Relaxed surfaces of Cd3S2Se (Cc)

Miller indices refer to the conventional cell with roughly a = 7.3 Å, b = 12.6 Å, c = 7.3 Å, beta = 109.5°. A slab's termination, or an adsorbate's site, needn't be the most stable one. Unless it was free, the lattice is the bulk crystal's, which may come from another functional.

A (010) slab (12 Cd, 8 S and 4 Se atoms), relaxed in r2SCAN+rVV10:
24
Lattice="7.2621 0 0 2.4181 6.8516 0 0 0 24.887" pbc="T T F"
S 4.841 3.434 7.049
Se 9.65 6.818 6.973
Cd 6.978 2.413 7.72
Cd 4.61 5.782 7.76
Cd 3.647 2.579 9.081
Cd 8.531 6.035 9.212
S 1.284 3.481 9.333
S 3.712 0.053 9.382
S 0.067 0.044 11.323
Se 4.896 3.474 11.289
Cd 7.381 2.587 11.423
Cd 4.907 6.113 11.494
Cd 8.538 6.113 13.393
Cd 3.75 2.587 13.464
S 3.698 0.044 13.564
Se 1.265 3.474 13.598
S 0.081 0.053 15.505
S 4.915 3.481 15.554
Cd 4.9 6.035 15.675
Cd 7.278 2.579 15.806
Cd 8.241 5.782 17.127
Cd 3.347 2.413 17.167
S 8.472 3.434 17.838
Se 6.019 6.818 17.914

A (13-3) slab (30 Cd, 20 S and 10 Se atoms), relaxed in r2SCAN+rVV10 with the first 12 atoms held:
60
Lattice="12.5857 0 0 4.1967 11.8678 0 0 0 22.9096" pbc="T T F"
Cd 11.069 3.699 11.384
S 4.729 5.171 11.438
Cd 6.767 3.662 11.463
Cd 2.614 3.765 11.526
Se 8.905 5.204 11.475
S 13.108 5.199 11.463
Cd 6.76 9.607 11.471
Cd 11.081 9.593 11.451
Cd 15.19 9.739 11.458
S 4.724 11.125 11.457
Se 8.925 11.111 11.455
S 13.088 11.15 11.47
Se 8.919 5.305 6.999
Se 13.074 11.301 7.017
S 8.913 11.146 7.139
S 4.753 5.282 7.156
S 13.072 5.288 7.152
S 4.761 11.23 7.151
Cd 11.03 4.038 7.739
Cd 2.617 4.2 7.7
Cd 15.235 10.078 7.657
Cd 6.805 4.056 7.757
Cd 6.813 10.031 7.781
Cd 10.997 9.981 7.757
Cd 4.77 0.702 9.207
Cd 8.901 6.679 9.244
Cd 0.49 0.668 9.301
Cd 8.904 0.706 9.323
Cd 4.785 6.606 9.296
Cd 13.055 6.598 9.298
Se 2.621 2.222 9.38
S 6.826 2.186 9.395
S 11.008 2.159 9.37
S 6.814 8.133 9.397
S 11.01 8.11 9.394
Se 15.209 8.13 9.362
S 2.631 2.214 13.542
S 6.789 2.191 13.534
Se 11.018 2.169 13.533
S 6.807 8.114 13.525
S 11.019 8.122 13.528
Cd 0.607 0.67 13.61
Cd 8.835 0.685 13.626
Cd 4.771 6.575 13.595
Cd 13.06 6.604 13.624
Se 15.211 8.134 13.552
Cd 4.703 0.731 13.688
Cd 8.915 6.703 13.695
Cd 2.579 4.082 15.191
Cd 6.874 4.067 15.164
Cd 10.993 4.149 15.2
Cd 6.784 9.975 15.171
Cd 11.038 9.994 15.166
Cd 15.207 10.127 15.217
S 8.908 5.306 15.789
S 13.096 5.285 15.766
S 4.749 11.228 15.759
S 13.082 11.231 15.764
Se 4.735 5.294 15.892
Se 8.907 11.216 15.925

A (101) slab (30 Cd, 20 S and 10 Se atoms), relaxed in r2SCAN+rVV10 with the first 12 atoms held:
60
Lattice="11.8596 0 0 0 12.589 0 0 0 22.8901" pbc="T T F"
S 2.961 1.043 11.447
Se 8.888 1.068 11.441
Cd 1.438 3.072 11.448
Cd 7.368 3.223 11.448
Se 2.959 5.226 11.441
S 8.891 5.251 11.447
Cd 7.442 7.336 11.385
S 8.901 9.41 11.446
S 2.971 9.474 11.446
Cd 1.513 11.548 11.385
Cd 1.493 7.418 11.505
Cd 7.423 11.465 11.505
Se 3.061 1.076 7.012
Se 8.99 5.219 7.012
S 8.992 1.051 7.109
S 3.062 5.243 7.109
S 3.067 9.421 7.14
S 8.997 9.463 7.14
Cd 7.755 3.083 7.744
Cd 1.825 3.212 7.744
Cd 1.905 7.329 7.692
Cd 7.805 7.389 7.719
Cd 1.875 11.494 7.719
Cd 7.835 11.555 7.692
Cd 10.38 1.037 9.209
Cd 4.451 5.258 9.209
Cd 4.363 1.124 9.295
Cd 10.293 5.171 9.295
S 5.916 7.335 9.349
Cd 4.377 9.365 9.288
Cd 10.307 9.519 9.288
S 11.846 11.548 9.349
S 11.817 3.127 9.382
S 5.887 3.168 9.382
Se 11.801 7.345 9.376
Se 5.872 11.538 9.376
S 5.884 3.129 13.509
S 11.814 3.166 13.509
Se 5.898 7.345 13.521
S 11.819 7.335 13.534
S 5.889 11.548 13.534
Se 11.828 11.539 13.521
Cd 4.413 1.042 13.578
Cd 10.343 5.252 13.578
Cd 10.306 9.379 13.606
Cd 4.377 9.505 13.606
Cd 10.325 1.115 13.698
Cd 4.396 5.179 13.698
Cd 1.864 7.339 15.145
Cd 7.794 11.545 15.145
Cd 7.75 3.113 15.15
Cd 1.821 3.181 15.15
Cd 7.844 7.377 15.226
Cd 1.914 11.507 15.226
S 8.929 1.044 15.784
S 2.999 5.25 15.784
S 3.064 9.4 15.75
S 8.993 9.484 15.75
Se 3.123 1.085 15.877
Se 9.053 5.209 15.877
